Relaxed surfaces of Pd7CdMg2B2 (Cmmm)

Miller indices refer to the conventional cell with roughly a = 4.1 Å, b = 20.2 Å, c = 4.1 Å. A slab's termination, or an adsorbate's site, needn't be the most stable one. Unless it was free, the lattice is the bulk crystal's, which may come from another functional.

A (010) slab (2 B, 1 Cd, 2 Mg and 7 Pd atoms), relaxed in RPBE with the first 6 atoms held:
12
Lattice="4.253 0 0 0 4.2618 0 0 0 22.616" pbc="T T F"
B 0 0 6.033
Pd 2.126 0 6.111
Pd 0 2.131 6.177
Mg 2.126 2.131 7.924
Pd 0 0 8.142
Pd 0 2.131 9.953
Mg 2.126 0 10.2
B 0 2.131 12.008
Pd 0 0 12.062
Pd 2.126 2.131 12.146
Pd 0 2.131 14.082
Cd 2.126 0 14.201

A (010) slab with H added as an adsorbate (4 B, 2 Cd, 1 H, 4 Mg and 14 Pd atoms), relaxed in RPBE with the first 12 atoms held:
25
Lattice="4.253 4.2618 0 -4.253 4.2618 0 0 0 22.616" pbc="T T F"
Cd -2.126 4.262 5.904
Cd 2.126 4.262 5.904
Pd 0 2.131 6.03
Pd 0 6.393 6.03
Pd 0 0 8.044
Pd -2.126 2.131 7.96
Pd 2.126 2.131 7.96
Pd 0 4.262 8.044
B 0 2.131 8.109
B 0 6.393 8.109
Mg -2.126 4.262 9.894
Mg 2.126 4.262 9.894
Pd -0.003 6.381 10.15
Pd -0.008 2.143 10.151
Pd -4.228 4.262 11.947
Pd -0.048 4.243 11.996
Mg -2.133 2.147 12.165
Mg -2.125 6.351 12.185
Pd 0.023 2.042 13.925
Pd 2.115 4.275 13.912
Pd -0.014 6.35 13.89
Pd -2.191 4.163 14.087
B -0.029 8.466 14.062
B -0.003 4.221 14.169
H -0.608 3.515 15.119

A (010) slab with H added as an adsorbate (4 B, 2 Cd, 1 H, 4 Mg and 14 Pd atoms), relaxed in RPBE with the first 12 atoms held:
25
Lattice="4.253 4.2618 0 -4.253 4.2618 0 0 0 22.616" pbc="T T F"
Cd -2.126 4.262 5.904
Cd 2.126 4.262 5.904
Pd 0 2.131 6.03
Pd 0 6.393 6.03
Pd 0 0 8.044
Pd -2.126 2.131 7.96
Pd 2.126 2.131 7.96
Pd 0 4.262 8.044
B 0 2.131 8.109
B 0 6.393 8.109
Mg -2.126 4.262 9.894
Mg 2.126 4.262 9.894
Pd -0.012 2.112 10.151
Pd -0.012 6.412 10.151
Pd 0.014 4.262 11.936
Pd 4.179 4.262 12.015
Mg 2.126 2.168 12.17
Mg 2.126 6.355 12.17
Pd 0.022 2.149 13.874
Pd -2.156 4.262 13.901
Pd 0.022 6.375 13.874
B -0.054 4.262 14.059
Pd 2.028 4.262 14.093
B 4.218 4.262 14.225
H 3.512 4.262 15.311

A (010) slab with H added as an adsorbate (4 B, 2 Cd, 1 H, 4 Mg and 14 Pd atoms), relaxed in RPBE with the first 12 atoms held:
25
Lattice="4.253 4.2618 0 -4.253 4.2618 0 0 0 22.616" pbc="T T F"
Cd -2.126 4.262 5.904
Cd 2.126 4.262 5.904
Pd 0 2.131 6.03
Pd 0 6.393 6.03
Pd 0 0 8.044
Pd -2.126 2.131 7.96
Pd 2.126 2.131 7.96
Pd 0 4.262 8.044
B 0 2.131 8.109
B 0 6.393 8.109
Mg -2.126 4.262 9.894
Mg 2.126 4.262 9.894
Pd 0.016 2.131 10.161
Pd -0.008 6.393 10.162
Pd -0.011 4.259 11.989
Pd 4.243 4.265 11.988
Mg -2.102 2.131 12.184
Mg -2.12 6.393 12.162
Pd -0.143 2.131 14.045
Pd 0.188 6.393 13.968
B 4.235 4.244 14.069
B -0.018 4.281 14.07
Pd 2.114 3.98 14.163
Pd -2.139 4.545 14.165
H 1.758 2.13 14.502

A (010) slab with H added as an adsorbate (4 B, 2 Cd, 1 H, 4 Mg and 14 Pd atoms), relaxed in RPBE with the first 12 atoms held:
25
Lattice="4.253 4.2618 0 -4.253 4.2618 0 0 0 22.616" pbc="T T F"
Cd -2.126 4.262 5.904
Cd 2.126 4.262 5.904
Pd 0 2.131 6.03
Pd 0 6.393 6.03
Pd 0 0 8.044
Pd -2.126 2.131 7.96
Pd 2.126 2.131 7.96
Pd 0 4.262 8.044
B 0 2.131 8.109
B 0 6.393 8.109
Mg -2.126 4.262 9.894
Mg 2.126 4.262 9.894
Pd 0 2.102 10.152
Pd 0 6.421 10.152
Pd 0 4.262 11.931
Pd 0 0 12.055
Mg -2.126 2.131 12.166
Mg 2.126 2.131 12.166
Pd 0 2.144 13.896
Pd -2.12 4.262 13.928
Pd 2.12 4.262 13.928
Pd 0 6.379 13.896
B 0 4.262 14.052
B 0 0 14.467
H 0 0 15.699

A (010) slab with CO added as an adsorbate (4 B, 1 C, 2 Cd, 4 Mg, 1 O and 14 Pd atoms), relaxed in RPBE with the first 12 atoms held:
26
Lattice="4.253 4.2618 0 -4.253 4.2618 0 0 0 22.616" pbc="T T F"
B 0 0 6.033
B 0 4.262 6.033
Pd -2.126 4.262 6.111
Pd 2.126 4.262 6.111
Pd 0 2.131 6.177
Pd 0 6.393 6.177
Mg -2.126 2.131 7.924
Mg 2.126 2.131 7.924
Pd 0 0 8.142
Pd 0 4.262 8.142
Pd 0 2.131 9.953
Pd 0 6.393 9.953
Mg -2.127 4.261 10.194
Mg 2.127 4.261 10.194
B 0 2.129 12.012
B 0 6.391 12.008
Pd 0 4.269 12.056
Pd -2.113 6.39 12.121
Pd 2.113 6.39 12.121
Pd 0 8.513 12.059
Pd 0 2.131 14.063
Cd -2.127 4.258 14.104
Cd 2.127 4.258 14.104
Pd 0 6.387 14.216
C 0 6.389 16.158
O 0 6.391 17.316

A (010) slab with CO added as an adsorbate (4 B, 1 C, 2 Cd, 4 Mg, 1 O and 14 Pd atoms), relaxed in RPBE with the first 12 atoms held:
26
Lattice="4.253 4.2618 0 -4.253 4.2618 0 0 0 22.616" pbc="T T F"
Cd -2.126 4.262 5.904
Cd 2.126 4.262 5.904
Pd 0 2.131 6.03
Pd 0 6.393 6.03
Pd 0 0 8.044
Pd -2.126 2.131 7.96
Pd 2.126 2.131 7.96
Pd 0 4.262 8.044
B 0 2.131 8.109
B 0 6.393 8.109
Mg -2.126 4.262 9.894
Mg 2.126 4.262 9.894
Pd -0.004 2.121 10.15
Pd -0.004 6.412 10.151
Pd -0.007 4.267 11.949
Pd 4.234 4.27 12.038
Mg 2.113 2.14 12.194
Mg 2.117 6.394 12.193
Pd -0.016 2.15 13.948
Pd -0.015 6.391 13.941
Pd -2.137 4.27 13.969
Pd 2.108 4.271 13.984
B -0.015 4.271 14.052
B 4.243 4.268 14.603
C -0.009 0.014 16.1
O -0.009 0.02 17.264
